Relaxed structures from a DFT study of an adlayer of SiH on Ru/Si-terminated CsCl-type RuSi(110)

They can include metastable forms and reference structures, such as a clean host or a free molecule. Learned potentials proposed many of the starting structures, and made any amorphous part.

A slab (H14Ru32Si46), relaxed in rev-vdW-DF2 with the first 32 atoms held:
92
Lattice="10.1525 0 0 -3.3842 9.5719 0 0 0 25" pbc="T T F"
Ru 0.846 1.196 6
Si 3.384 1.196 6
Ru 5.922 1.196 6
Si 8.46 1.196 6
Si 0 3.59 6
Ru 2.538 3.59 6
Si 5.076 3.59 6
Ru 7.614 3.59 6
Ru -0.846 5.982 6
Si 1.692 5.982 6
Ru 4.23 5.982 6
Si 6.768 5.982 6
Si -1.692 8.375 6
Ru 0.846 8.375 6
Si 3.384 8.375 6
Ru 5.922 8.375 6
Si 0 0 8.072
Ru 2.538 0 8.072
Si 5.076 0 8.072
Ru 7.614 0 8.072
Ru -0.846 2.393 8.072
Si 1.692 2.393 8.072
Ru 4.23 2.393 8.072
Si 6.768 2.393 8.072
Si -1.692 4.786 8.072
Ru 0.846 4.786 8.072
Si 3.384 4.786 8.072
Ru 5.922 4.786 8.072
Ru -2.538 7.179 8.072
Si 0 7.179 8.072
Ru 2.538 7.179 8.072
Si 5.076 7.179 8.072
Si 3.325 1.201 10.018
Si 1.681 6.006 10.009
Si 8.428 1.216 10.085
Ru 2.582 3.657 10.084
Ru -0.862 5.892 10.135
Si 6.684 5.949 10.146
Si -1.782 8.32 10.097
Ru 0.809 8.291 10.103
Si 3.289 8.444 10.07
Ru 5.833 1.158 10.188
Ru 0.857 1.294 10.166
Ru 7.574 3.542 10.178
Ru 4.245 6.016 10.179
Ru 5.887 8.42 10.167
Si 0.026 3.622 10.288
Si 5.008 3.563 10.564
Si 0.02 7.258 12.043
Si -0.052 0.237 12.082
Si 2.004 4.786 12.138
Si 4.375 1.263 12.249
Si 6.991 2.35 12.178
Si -2.05 6.033 12.198
Si 4.419 8.159 12.198
Ru -1.045 9.349 12.153
Si 1.794 2.089 12.478
Ru -0.642 2.485 12.475
Ru 6.23 4.687 12.601
Ru 3.692 3.425 12.781
Ru 2.229 7.11 12.905
Ru 6.592 7.676 12.929
Ru 6.318 0.248 13.071
Ru -0.039 5.228 13.224
Si 4.214 5.765 13.309
Si 0.823 8.932 13.764
Si 8.165 4.057 13.861
Si 8.45 0.936 13.968
Si -1.737 8.523 14.327
Si 0.442 3.148 14.522
Si 5.294 3.452 14.518
Si 6.751 6.078 14.67
H 4.322 5.906 14.811
Si 3.29 8.164 14.833
Si 2.686 3.525 14.948
Si 1.703 5.684 14.862
Si 5.599 8.508 14.993
Si 6.208 1.43 15.097
Si -1.107 6.375 15.105
H 0.551 9.159 15.234
H 7.984 3.707 15.302
H 7.759 1.746 15.404
H -1.986 9.563 15.39
H -0.285 2.861 15.813
H 5.172 4.242 15.793
H 5.969 6.12 15.948
H 2.547 8.183 16.137
H 1.393 6.318 16.186
H 3.095 2.9 16.256
H 6.23 8.518 16.359
H 5.888 0.913 16.469
H -0.848 6.082 16.556

A slab (H14Ru32Si46), relaxed in rev-vdW-DF2 with the first 32 atoms held:
92
Lattice="10.1525 0 0 -3.3842 9.5719 0 0 0 25" pbc="T T F"
Ru 0.846 1.196 6
Si 3.384 1.196 6
Ru 5.922 1.196 6
Si 8.46 1.196 6
Si 0 3.59 6
Ru 2.538 3.59 6
Si 5.076 3.59 6
Ru 7.614 3.59 6
Ru -0.846 5.982 6
Si 1.692 5.982 6
Ru 4.23 5.982 6
Si 6.768 5.982 6
Si -1.692 8.375 6
Ru 0.846 8.375 6
Si 3.384 8.375 6
Ru 5.922 8.375 6
Si 0 0 8.072
Ru 2.538 0 8.072
Si 5.076 0 8.072
Ru 7.614 0 8.072
Ru -0.846 2.393 8.072
Si 1.692 2.393 8.072
Ru 4.23 2.393 8.072
Si 6.768 2.393 8.072
Si -1.692 4.786 8.072
Ru 0.846 4.786 8.072
Si 3.384 4.786 8.072
Ru 5.922 4.786 8.072
Ru -2.538 7.179 8.072
Si 0 7.179 8.072
Ru 2.538 7.179 8.072
Si 5.076 7.179 8.072
Si 3.343 1.196 9.976
Ru 5.902 1.194 10.135
Si 8.427 1.202 10.09
Ru 2.573 3.567 10.13
Ru -0.816 5.917 10.111
Si 1.7 6.002 10.067
Si 6.664 5.999 10.072
Ru 0.771 8.339 10.112
Si 3.24 8.442 10.098
Ru 5.875 8.406 10.131
Ru 0.839 1.239 10.216
Ru 7.612 3.568 10.217
Ru 4.22 5.976 10.158
Si -1.812 8.344 10.19
Si 0.013 3.637 10.314
Si 5.01 3.568 10.584
Si -0.14 7.289 12.047
Si 4.54 1.204 12.128
Si 8.056 5.82 12.08
Si 4.444 7.951 12.089
Si -0.088 0.249 12.223
Si 7.016 2.318 12.212
Si 1.982 4.647 12.15
Si 1.708 2.146 12.297
Ru 2.247 6.985 12.34
Ru -0.983 9.393 12.419
Ru -0.64 2.514 12.525
Ru 6.156 4.603 12.653
Ru 6.63 7.588 12.793
Ru 6.474 0.148 12.973
Ru 3.65 3.279 12.981
Ru -0.054 5.258 13.16
Si 4.089 5.669 13.303
Si 1.087 8.743 13.696
Si 8.141 4.13 13.952
Si 8.354 1.24 14.193
Si 5.047 8.611 14.344
Si 3.203 1.296 14.36
Si -1.936 8.364 14.414
Si 0.42 3.268 14.576
Si 5.41 3.337 14.612
Si 1.782 6.076 14.613
Si 6.713 6.103 14.615
H 4.241 6.116 14.742
Si 5.569 1.057 14.996
Si 2.573 3.928 15.038
Si -1.086 6.293 15.102
H 0.682 8.313 15.075
H 7.892 3.648 15.347
H 2.247 1.389 15.52
H 7.996 1.738 15.565
H -2.454 9.187 15.563
H 4.596 8.056 15.658
H -0.341 3.01 15.853
H 5.349 4.122 15.89
H 5.953 6.237 15.894
H 1.818 6.912 15.859
H 5.849 0.48 16.357
H 3.083 3.576 16.409
H -0.764 5.94 16.528

A slab (H14Ru32Si46), relaxed in rev-vdW-DF2 with the first 32 atoms held:
92
Lattice="10.1525 0 0 -3.3842 9.5719 0 0 0 25" pbc="T T F"
Ru 0.846 1.196 6
Si 3.384 1.196 6
Ru 5.922 1.196 6
Si 8.46 1.196 6
Si 0 3.59 6
Ru 2.538 3.59 6
Si 5.076 3.59 6
Ru 7.614 3.59 6
Ru -0.846 5.982 6
Si 1.692 5.982 6
Ru 4.23 5.982 6
Si 6.768 5.982 6
Si -1.692 8.375 6
Ru 0.846 8.375 6
Si 3.384 8.375 6
Ru 5.922 8.375 6
Si 0 0 8.072
Ru 2.538 0 8.072
Si 5.076 0 8.072
Ru 7.614 0 8.072
Ru -0.846 2.393 8.072
Si 1.692 2.393 8.072
Ru 4.23 2.393 8.072
Si 6.768 2.393 8.072
Si -1.692 4.786 8.072
Ru 0.846 4.786 8.072
Si 3.384 4.786 8.072
Ru 5.922 4.786 8.072
Ru -2.538 7.179 8.072
Si 0 7.179 8.072
Ru 2.538 7.179 8.072
Si 5.076 7.179 8.072
Si 3.335 1.203 10.019
Si 1.684 6.004 10.011
Si 8.432 1.22 10.095
Ru 0.878 1.284 10.143
Ru 2.58 3.665 10.079
Ru -0.881 5.891 10.144
Si 6.686 5.937 10.144
Si -1.773 8.324 10.086
Ru 0.805 8.285 10.109
Si 3.29 8.439 10.061
Ru 5.825 1.15 10.201
Ru 7.564 3.534 10.172
Ru 4.253 6.015 10.173
Ru 5.879 8.421 10.182
Si 0.027 3.62 10.256
Si 5.004 3.562 10.565
Si -0.024 0.232 12.029
Si 0.02 7.243 12.042
Si 1.972 4.782 12.142
Si 6.981 2.36 12.191
Si -2.078 6.084 12.221
Si 4.382 8.178 12.208
Ru -1.052 9.336 12.167
Si 4.357 1.27 12.271
Ru -0.631 2.495 12.404
Si 1.803 2.078 12.505
Ru 6.214 4.709 12.579
Ru 3.686 3.445 12.775
Ru 2.222 7.118 12.913
Ru 6.549 7.711 12.982
Ru 6.296 0.28 13.122
Ru -0.072 5.217 13.234
Si 4.203 5.776 13.322
Si 8.519 0.796 13.79
Si 8.14 4.009 13.825
Si 0.804 8.911 13.757
Si -1.745 8.511 14.363
Si 0.423 3.132 14.502
Si 5.306 3.43 14.512
Si 6.704 6.061 14.692
H 4.311 5.924 14.822
Si 2.671 3.545 14.937
Si 1.678 5.696 14.865
Si 3.251 8.209 14.878
Si -1.148 6.342 15.123
Si 5.577 8.51 15.084
H 7.922 3.529 15.226
H 0.495 9.005 15.224
Si 6.058 1.386 15.274
H -1.972 9.56 15.421
H -0.318 2.808 15.771
H 5.169 4.276 15.756
H 5.933 6.179 15.977
H 7.296 1.493 16.131
H 4.994 0.959 16.246
H 3.081 2.926 16.244
H 1.361 6.323 16.191
H 2.499 8.227 16.179
H 6.231 8.575 16.432
H -0.878 6.039 16.569

A slab (H14Ru32Si46), relaxed in rev-vdW-DF2 with the first 32 atoms held:
92
Lattice="10.1525 0 0 -3.3842 9.5719 0 0 0 25" pbc="T T F"
Ru 0.846 1.196 6
Si 3.384 1.196 6
Ru 5.922 1.196 6
Si 8.46 1.196 6
Si 0 3.59 6
Ru 2.538 3.59 6
Si 5.076 3.59 6
Ru 7.614 3.59 6
Ru -0.846 5.982 6
Si 1.692 5.982 6
Ru 4.23 5.982 6
Si 6.768 5.982 6
Si -1.692 8.375 6
Ru 0.846 8.375 6
Si 3.384 8.375 6
Ru 5.922 8.375 6
Si 0 0 8.072
Ru 2.538 0 8.072
Si 5.076 0 8.072
Ru 7.614 0 8.072
Ru -0.846 2.393 8.072
Si 1.692 2.393 8.072
Ru 4.23 2.393 8.072
Si 6.768 2.393 8.072
Si -1.692 4.786 8.072
Ru 0.846 4.786 8.072
Si 3.384 4.786 8.072
Ru 5.922 4.786 8.072
Ru -2.538 7.179 8.072
Si 0 7.179 8.072
Ru 2.538 7.179 8.072
Si 5.076 7.179 8.072
Si 3.345 1.195 9.986
Ru 5.89 1.19 10.132
Si 8.414 1.228 10.129
Ru 2.605 3.605 10.099
Ru -0.865 5.923 10.095
Si 1.682 6.067 10.108
Ru 0.805 8.331 10.126
Si -1.735 8.417 10.054
Si 3.261 8.425 10.146
Ru 5.929 8.457 10.128
Ru 0.881 1.267 10.153
Ru 7.572 3.572 10.191
Si 0.08 3.698 10.245
Ru 4.275 6.027 10.157
Si 5.047 3.65 10.351
Si 6.787 6.165 10.533
Si 10.023 0.269 12.144
Si 4.468 1.252 12.112
Si 2.124 4.75 12.102
Si -1.151 7.12 12.123
Si 4.577 8.083 12.143
Si 6.896 2.427 12.24
Si 1.676 2.216 12.262
Ru -0.667 2.532 12.306
Si 8.226 4.62 12.261
Ru -0.998 9.442 12.353
Ru 5.978 4.738 12.464
Ru 2.437 7.066 12.484
Ru 6.766 7.657 12.811
Ru 6.394 0.232 12.925
Ru 0.072 5.363 12.909
Ru 3.615 3.308 13.013
Si 0.941 8.604 13.41
Si 4.054 5.642 13.525
Si 8.345 1.189 14.093
Si 3.115 1.309 14.338
Si 0.132 3.45 14.41
Si 6.835 5.88 14.466
Si -1.697 8.256 14.461
Si 5.447 3.423 14.55
Si 1.595 5.997 14.616
Si 3.498 8.171 14.577
Si 5.737 8.633 14.813
Si 5.442 1.145 14.922
H 0.754 8.421 14.9
Si 2.377 3.829 15.023
Si -1.082 6.043 14.973
H 4.27 5.952 14.989
H 7.879 1.986 15.292
H 2.12 1.494 15.453
H -0.779 3.466 15.607
H -1.942 9.189 15.607
H 6.081 6.16 15.735
H 5.337 4.175 15.848
H 1.177 6.703 15.866
H 2.759 7.908 15.851
H 6.194 8.463 16.239
H 5.816 0.657 16.299
H 2.924 3.533 16.393
H -0.736 5.698 16.394

A slab (H16Ru32Si48), relaxed in rev-vdW-DF2 with the first 32 atoms held:
96
Lattice="10.1525 0 0 -3.3842 9.5719 0 0 0 25" pbc="T T F"
Ru 0.846 1.196 6
Si 3.384 1.196 6
Ru 5.922 1.196 6
Si 8.46 1.196 6
Si 0 3.59 6
Ru 2.538 3.59 6
Si 5.076 3.59 6
Ru 7.614 3.59 6
Ru -0.846 5.982 6
Si 1.692 5.982 6
Ru 4.23 5.982 6
Si 6.768 5.982 6
Si -1.692 8.375 6
Ru 0.846 8.375 6
Si 3.384 8.375 6
Ru 5.922 8.375 6
Si 0 0 8.072
Ru 2.538 0 8.072
Si 5.076 0 8.072
Ru 7.614 0 8.072
Ru -0.846 2.393 8.072
Si 1.692 2.393 8.072
Ru 4.23 2.393 8.072
Si 6.768 2.393 8.072
Si -1.692 4.786 8.072
Ru 0.846 4.786 8.072
Si 3.384 4.786 8.072
Ru 5.922 4.786 8.072
Ru -2.538 7.179 8.072
Si 0 7.179 8.072
Ru 2.538 7.179 8.072
Si 5.076 7.179 8.072
Si 3.352 1.17 10.031
Si 8.412 1.232 10.011
Si 1.721 5.917 10.05
Ru 5.856 1.146 10.149
Si 6.695 5.981 10.1
Ru 4.226 6.059 10.142
Si -1.764 8.329 10.076
Ru 0.804 8.258 10.057
Si 3.245 8.409 10.065
Ru 5.944 8.417 10.126
Ru 7.479 3.572 10.179
Ru -0.79 5.792 10.173
Ru 2.676 3.606 10.254
Ru 0.77 1.419 10.353
Si 5.051 3.618 10.752
Si -0.272 3.551 10.981
Si -0.004 7.222 11.981
Si 4.553 8.268 12.072
Ru -0.929 9.364 12.088
Si 4.582 1.414 12.217
Si -2.026 5.822 12.164
Si 0.024 0.229 12.27
Si 7.487 2.355 12.313
Si 2.114 4.741 12.279
Si 2.021 2.14 12.402
Ru 2.335 7.132 12.51
Ru 6.358 4.515 12.786
Ru 6.647 7.559 12.826
Ru 6.494 0.269 13.018
Si 4.374 5.832 13.101
Ru 3.792 3.437 13.206
Ru -0.208 2.385 13.262
Ru 0.015 5.261 13.286
Si 0.977 8.959 13.588
Si 8.296 3.959 14.067
Si -1.646 8.328 14.086
Si 8.409 0.964 14.405
Si 3.566 7.996 14.546
H 4.306 6.169 14.62
Si 5.649 3.363 14.749
Si 6.74 6.014 14.652
Si 1.661 6.271 14.764
Si 5.783 8.435 14.964
H 0.708 8.486 14.984
Si 5.714 1.1 15.107
Si 1.126 1.426 15.082
Si 3.433 1.799 15.072
Si 0.615 3.817 15.132
Si -1.159 6.344 15.187
H -2.276 9.353 15.158
Si 2.911 4.389 15.274
H 8.011 3.731 15.529
H 7.956 1.569 15.724
H 5.826 6.118 15.834
H 2.752 7.796 15.807
H 1.043 6.819 16.017
H 5.664 4.039 16.088
H 6.416 8.254 16.324
H -0.155 3.91 16.418
H 5.989 0.497 16.454
H 0.583 1.359 16.497
H 3.568 2.288 16.507
H -0.884 6.194 16.649
H 3.471 4.558 16.651

A slab (H16Ru32Si48), relaxed in rev-vdW-DF2 with the first 32 atoms held:
96
Lattice="10.1525 0 0 -3.3842 9.5719 0 0 0 25" pbc="T T F"
Ru 0.846 1.196 6
Si 3.384 1.196 6
Ru 5.922 1.196 6
Si 8.46 1.196 6
Si 0 3.59 6
Ru 2.538 3.59 6
Si 5.076 3.59 6
Ru 7.614 3.59 6
Ru -0.846 5.982 6
Si 1.692 5.982 6
Ru 4.23 5.982 6
Si 6.768 5.982 6
Si -1.692 8.375 6
Ru 0.846 8.375 6
Si 3.384 8.375 6
Ru 5.922 8.375 6
Si 0 0 8.072
Ru 2.538 0 8.072
Si 5.076 0 8.072
Ru 7.614 0 8.072
Ru -0.846 2.393 8.072
Si 1.692 2.393 8.072
Ru 4.23 2.393 8.072
Si 6.768 2.393 8.072
Si -1.692 4.786 8.072
Ru 0.846 4.786 8.072
Si 3.384 4.786 8.072
Ru 5.922 4.786 8.072
Ru -2.538 7.179 8.072
Si 0 7.179 8.072
Ru 2.538 7.179 8.072
Si 5.076 7.179 8.072
Si 3.391 1.195 10.042
Si 8.435 1.219 10.01
Si 1.689 5.942 10.024
Si 3.283 8.399 10.017
Ru 5.925 1.139 10.138
Ru 7.463 3.582 10.147
Si 6.687 5.979 10.108
Ru 4.221 6.06 10.126
Ru 0.845 8.281 10.088
Si -1.718 8.367 10.115
Ru 2.668 3.623 10.209
Ru -0.833 5.846 10.2
Ru 5.94 8.406 10.162
Ru 0.751 1.383 10.319
Si 5.049 3.61 10.708
Si -0.365 3.539 10.953
Si -0.021 7.282 12.014
Si 4.449 8.238 12.084
Si 4.708 1.437 12.195
Si 1.89 2.309 12.178
Si 2.139 4.817 12.213
Si 8.059 5.875 12.197
Ru -0.721 9.534 12.184
Si -3.205 9.566 12.185
Si 7.451 2.32 12.27
Ru 2.298 7.116 12.675
Ru 6.341 4.447 12.779
Ru 6.377 7.369 12.935
Ru 6.478 0.24 13.096
Ru 3.761 3.407 13.098
Ru -0.275 2.299 13.167
Ru -0.011 5.229 13.226
Si 4.378 5.822 13.247
Si 1.018 8.892 13.702
Si -1.782 8.184 13.851
Si 8.268 3.91 14.001
Si 8.53 0.716 14.177
Si 3.069 1.475 14.287
Si 5.507 3.357 14.716
Si 6.721 5.885 14.738
H 4.296 5.92 14.768
Si 1.693 6.045 14.797
Si 3.38 8.035 14.761
Si 0.505 3.709 15.025
H -2.384 9.249 15.008
Si 0.947 1.303 15.057
Si -1.165 6.345 15.11
Si 5.647 8.252 15.078
H 0.617 8.479 15.083
Si 6.309 1.28 15.206
Si 2.8 4.036 15.224
H 4.093 0.998 15.302
H 8.03 3.67 15.47
H 7.879 1.535 15.581
H 5.94 5.982 16.014
H 1.117 6.648 16.037
H 2.561 8.072 16.019
H 5.409 4.03 16.052
H -0.189 3.888 16.345
H 6.345 8.205 16.41
H 6.011 0.678 16.544
H 0.565 1.355 16.516
H 3.247 3.788 16.633
H -0.852 6.306 16.573

A slab (H16Ru32Si48), relaxed in rev-vdW-DF2 with the first 32 atoms held:
96
Lattice="10.1525 0 0 -3.3842 9.5719 0 0 0 25" pbc="T T F"
Ru 0.846 1.196 6
Si 3.384 1.196 6
Ru 5.922 1.196 6
Si 8.46 1.196 6
Si 0 3.59 6
Ru 2.538 3.59 6
Si 5.076 3.59 6
Ru 7.614 3.59 6
Ru -0.846 5.982 6
Si 1.692 5.982 6
Ru 4.23 5.982 6
Si 6.768 5.982 6
Si -1.692 8.375 6
Ru 0.846 8.375 6
Si 3.384 8.375 6
Ru 5.922 8.375 6
Si 0 0 8.072
Ru 2.538 0 8.072
Si 5.076 0 8.072
Ru 7.614 0 8.072
Ru -0.846 2.393 8.072
Si 1.692 2.393 8.072
Ru 4.23 2.393 8.072
Si 6.768 2.393 8.072
Si -1.692 4.786 8.072
Ru 0.846 4.786 8.072
Si 3.384 4.786 8.072
Ru 5.922 4.786 8.072
Ru -2.538 7.179 8.072
Si 0 7.179 8.072
Ru 2.538 7.179 8.072
Si 5.076 7.179 8.072
Si 3.351 1.195 9.991
Si 8.434 1.23 10.098
Ru -0.829 5.906 10.103
Si 1.702 5.998 10.055
Si 6.669 6.006 10.072
Si -1.775 8.348 10.125
Ru 0.788 8.32 10.118
Ru 5.904 8.416 10.139
Si 3.263 8.454 10.062
Ru 0.882 1.241 10.191
Ru 5.843 1.179 10.179
Ru 2.603 3.611 10.171
Ru 7.591 3.571 10.164
Ru 4.222 6.023 10.215
Si 0.035 3.645 10.301
Si 5.058 3.631 10.418
Si -0.101 7.24 11.997
Si 9.97 0.184 12.094
Si 6.947 2.3 12.115
Si 8.038 5.854 12.076
Si 4.466 8.087 12.112
Si 4.37 1.293 12.232
Si 2.054 4.697 12.2
Si 1.776 2.172 12.278
Ru -0.705 2.437 12.376
Ru -1.125 9.328 12.364
Ru 6.118 4.622 12.551
Ru 2.22 7.063 12.571
Ru 6.643 7.572 12.855
Ru 6.337 0.175 12.982
Ru -0.092 5.149 13.082
Ru 3.654 3.345 13.197
Si 4.126 5.7 13.309
Si 8.12 3.933 13.739
Si 0.9 8.867 13.66
Si 8.366 0.995 14.001
Si -1.637 7.941 14.273
Si 1.657 0.887 14.491
Si 0.525 3.219 14.541
Si 5.607 3.39 14.586
Si 6.648 5.977 14.61
Si 3.481 8.022 14.604
Si 1.472 6.106 14.678
H 4.24 6.084 14.794
Si 5.732 8.547 14.872
H 0.257 0.717 15.078
Si 5.905 1.154 15.096
Si -1.19 5.871 15.144
H 0.586 8.53 15.086
Si 3.645 1.743 15.2
H 7.851 3.515 15.159
Si 2.603 4.203 15.21
H 8.025 1.677 15.318
H -1.547 8.966 15.487
H -0.415 2.973 15.702
H 5.597 4.16 15.883
H 5.888 6.267 15.872
H 0.84 6.744 15.887
H 2.695 7.739 15.864
H 6.361 8.5 16.243
H 6.375 0.624 16.425
H -0.912 5.441 16.548
H 3.433 2.158 16.63
H 3.13 4.314 16.61

A slab (H16Ru32Si48), relaxed in rev-vdW-DF2 with the first 32 atoms held:
96
Lattice="10.1525 0 0 -3.3842 9.5719 0 0 0 25" pbc="T T F"
Ru 0.846 1.196 6
Si 3.384 1.196 6
Ru 5.922 1.196 6
Si 8.46 1.196 6
Si 0 3.59 6
Ru 2.538 3.59 6
Si 5.076 3.59 6
Ru 7.614 3.59 6
Ru -0.846 5.982 6
Si 1.692 5.982 6
Ru 4.23 5.982 6
Si 6.768 5.982 6
Si -1.692 8.375 6
Ru 0.846 8.375 6
Si 3.384 8.375 6
Ru 5.922 8.375 6
Si 0 0 8.072
Ru 2.538 0 8.072
Si 5.076 0 8.072
Ru 7.614 0 8.072
Ru -0.846 2.393 8.072
Si 1.692 2.393 8.072
Ru 4.23 2.393 8.072
Si 6.768 2.393 8.072
Si -1.692 4.786 8.072
Ru 0.846 4.786 8.072
Si 3.384 4.786 8.072
Ru 5.922 4.786 8.072
Ru -2.538 7.179 8.072
Si 0 7.179 8.072
Ru 2.538 7.179 8.072
Si 5.076 7.179 8.072
Si 3.339 1.16 10.015
Si 8.418 1.233 10.002
Ru 5.868 1.144 10.139
Si 1.72 5.926 10.064
Ru 4.23 6.042 10.129
Si 6.689 5.977 10.089
Si -1.746 8.286 10.094
Ru 0.804 8.269 10.067
Si 3.246 8.39 10.077
Ru 5.938 8.43 10.14
Ru 2.665 3.597 10.238
Ru 7.481 3.576 10.167
Ru -0.789 5.826 10.187
Ru 0.772 1.429 10.32
Si 5.042 3.615 10.71
Si -0.264 3.571 10.959
Si 0.073 7.303 12.081
Si 4.53 8.287 12.095
Ru -0.932 9.385 12.089
Si 0.057 0.209 12.203
Si 4.567 1.417 12.154
Si -2.048 5.87 12.157
Si 7.419 2.351 12.281
Si 2.107 4.722 12.26
Si 1.969 2.139 12.394
Ru 2.417 7.066 12.433
Ru 6.316 4.528 12.757
Ru 6.609 7.56 12.851
Ru 6.418 0.254 13.04
Ru -0.261 2.378 13.239
Ru 3.758 3.397 13.204
Ru -0.016 5.263 13.242
Si 4.349 5.808 13.16
Si 8.254 3.962 14.023
Si 0.798 9.406 13.96
Si -1.676 8.35 14.084
Si 8.481 0.804 14.166
Si 6.731 6 14.648
Si 3.425 8.011 14.578
Si 5.569 3.379 14.73
H 4.302 6.071 14.68
Si 1.622 6.252 14.715
Si 3.349 1.751 15.024
Si 5.678 8.337 15
H 0.745 8.352 15.018
Si 1.048 1.483 15.124
Si 0.549 3.846 15.104
H -2.334 9.39 15.132
Si 6.256 1.243 15.173
Si 2.849 4.367 15.247
Si -1.173 6.358 15.157
H 7.983 3.729 15.489
H 7.834 1.538 15.563
H 5.868 6.097 15.872
H 2.684 7.913 15.89
H 1.021 6.772 15.987
H 5.562 4.055 16.068
H -0.209 3.991 16.39
H 6.317 8.292 16.364
H 6.012 0.594 16.499
H 0.474 1.4 16.523
H 3.765 1.998 16.459
H -0.904 6.204 16.62
H 3.365 4.4 16.652
